Relaxed structures: Fm-3m CdF2(110) on F-43m GaN(110)

2 cells of CdF2(110) on 3 of GaN(110), with [001] along [1-1-2]; the film is strained by +2.4% and +2.4% in the plane and −2.5% along its normal. The learned potential PET-MAD placed the film on the substrate, for up to three pairs of terminations. DFT then relaxed up to 6 Å on each side of the interface, with the rest of the substrate held and the rest of the film rigid, and the same atoms of each slab alone.

The interface (20 Cd, 40 F, 36 Ga and 36 N atoms), relaxed in r2SCAN+rVV10:
132
Lattice="3.1795 4.4965 0 -6.359 4.4965 0 0 0 50.4" pbc="T T F"
N -3.177 3.362 7.106
N 0.003 3.362 7.106
N -3.177 7.858 7.106
Ga -1.588 2.466 7.334
Ga 1.592 2.466 7.334
Ga -1.588 6.962 7.334
Ga 0.002 0.015 8.664
Ga -3.177 4.512 8.664
Ga 0.002 4.512 8.664
N -4.768 5.612 8.703
N -1.588 5.612 8.703
N 1.591 5.612 8.703
Ga -1.589 2.258 10.315
Ga 1.591 2.258 10.315
N -3.179 3.382 10.288
N 0.001 3.382 10.288
Ga -1.589 6.754 10.315
N -3.179 7.878 10.288
Ga 0 0 11.881
N -1.59 1.124 11.881
Ga -3.179 4.497 11.881
Ga 0 4.497 11.881
N -4.769 5.621 11.881
N -1.59 5.621 11.881
Ga -1.59 2.248 13.471
Ga 1.59 2.248 13.471
N -3.179 3.372 13.471
N 0 3.372 13.471
Ga -1.59 6.745 13.471
N -3.179 7.869 13.471
Ga 0 0 15.061
N -1.59 1.124 15.061
Ga -3.179 4.497 15.061
Ga 0 4.497 15.061
N -4.769 5.621 15.061
N -1.59 5.621 15.061
Ga -1.59 2.248 16.651
Ga 1.59 2.248 16.651
N -3.179 3.372 16.651
N 0 3.372 16.651
Ga -1.59 6.745 16.651
N -3.179 7.869 16.651
Ga 0 0 18.24
N -1.59 1.124 18.24
Ga -3.179 4.497 18.24
Ga 0 4.497 18.24
N -4.769 5.621 18.24
N -1.59 5.621 18.24
Ga -1.591 2.242 19.833
N -3.18 3.367 19.829
N -0.001 3.364 19.818
Ga -4.764 6.746 19.826
Ga -1.592 6.742 19.828
N -3.176 7.873 19.829
Ga 0.004 0.021 21.405
Ga -3.176 4.486 21.412
Ga -0.003 4.488 21.395
N -4.752 5.626 21.418
N -1.593 5.614 21.413
N 1.58 5.619 21.42
N -3.193 3.347 23.02
N -0.005 3.321 22.964
Ga -1.603 6.75 23.004
Ga -4.736 6.782 22.995
N -3.153 7.901 23.007
Ga -1.6 2.216 23.07
Ga 0.04 4.534 24.433
Ga 0.018 0.175 24.495
Ga -3.222 4.558 24.5
N -1.592 5.521 24.492
N 1.574 5.583 24.625
N -4.739 5.7 24.599
F -2.837 8.085 26.024
F -0.191 3.652 26.114
F -3.322 3.672 26.214
Cd 1.639 2.417 26.456
Cd -1.349 6.13 26.483
F -3.051 6.159 27.846
F 0.792 1.168 28.179
F 1.745 3.927 28.183
Cd -1.26 1.717 28.437
Cd -3.972 4.163 28.434
F -0.313 6.35 28.374
F -1.766 3.89 28.513
F -1.915 7.636 30.111
F -0.224 2.846 30.237
Cd 2.077 2.967 30.181
Cd -1.092 5.161 30.242
F 1.197 5.2 30.341
F -3.416 5.33 30.335
Cd -1.114 1.837 32.084
F 1.264 1.829 32.084
Cd -4.293 4.085 32.084
F -1.915 4.077 32.084
F 2.867 4.095 32.084
F -0.313 6.344 32.084
F -0.313 2.971 33.939
Cd 2.066 2.961 33.938
F -3.492 5.219 33.939
Cd -1.114 5.209 33.938
F 1.264 5.202 33.938
F -1.915 7.45 33.938
Cd -1.114 1.837 35.792
F 1.264 1.829 35.793
Cd -4.293 4.085 35.792
F -1.915 4.077 35.793
F 2.867 4.095 35.793
F -0.313 6.344 35.793
F -0.313 2.971 37.647
Cd 2.066 2.961 37.647
F -3.492 5.219 37.647
Cd -1.114 5.209 37.647
F 1.264 5.202 37.647
F -1.915 7.45 37.647
Cd -1.115 1.837 39.464
F 1.265 1.831 39.498
Cd -4.295 4.086 39.464
F -1.915 4.079 39.498
F 2.863 4.092 39.496
F -0.316 6.34 39.496
F -0.295 2.999 41.297
F -3.475 5.247 41.297
F 1.243 5.171 41.297
F -1.937 7.42 41.297
Cd 2.063 2.961 41.438
Cd -1.116 5.209 41.438
Cd -1.117 1.835 43.024
Cd -4.296 4.084 43.024
F 1.207 1.753 43.215
F -1.973 4.001 43.215
F 2.919 4.164 43.215
F -0.261 6.412 43.215

The strained slab of Fm-3m CdF2(110) alone (20 Cd and 40 F atoms), relaxed in r2SCAN+rVV10:
60
Lattice="3.1795 4.4965 0 -6.359 4.4965 0 0 0 30.24" pbc="T T F"
F -0.247 3.042 6.789
F 1.221 5.124 6.789
F -3.427 5.291 6.788
F -1.959 7.372 6.789
Cd 2.076 2.96 6.97
Cd -1.103 5.207 6.971
Cd -1.102 1.835 8.567
Cd -4.282 4.084 8.567
F 1.258 1.8 8.689
F -1.921 4.046 8.69
F 2.896 4.119 8.688
F -0.283 6.369 8.69
F -0.301 2.968 10.484
Cd 2.078 2.96 10.524
F -3.48 5.217 10.485
Cd -1.101 5.208 10.524
F 1.278 5.199 10.485
F -1.902 7.448 10.485
Cd -1.101 1.835 12.337
F 1.277 1.827 12.338
Cd -4.28 4.083 12.337
F -1.902 4.076 12.338
F 2.88 4.094 12.338
F -0.299 6.342 12.338
F -0.299 2.97 14.193
Cd 2.079 2.959 14.192
F -3.479 5.218 14.193
Cd -1.101 5.208 14.192
F 1.277 5.2 14.192
F -1.902 7.448 14.192
Cd -1.101 1.835 16.046
F 1.277 1.827 16.047
Cd -4.28 4.083 16.046
F -1.902 4.076 16.047
F 2.88 4.094 16.047
F -0.299 6.342 16.047
F -0.299 2.97 17.901
Cd 2.079 2.959 17.901
F -3.479 5.218 17.901
Cd -1.101 5.208 17.901
F 1.277 5.2 17.901
F -1.902 7.448 17.901
Cd -1.102 1.836 19.718
Cd -4.281 4.084 19.718
F 1.278 1.83 19.752
F -1.901 4.078 19.752
F 2.877 4.09 19.75
F -0.303 6.338 19.75
F -0.282 2.998 21.551
F -3.461 5.246 21.551
F 1.256 5.17 21.55
F -1.923 7.418 21.55
Cd 2.077 2.959 21.692
Cd -1.103 5.207 21.692
Cd -1.103 1.834 23.278
Cd -4.283 4.082 23.278
F 1.22 1.752 23.469
F -1.96 4 23.469
F 2.932 4.162 23.469
F -0.248 6.411 23.469
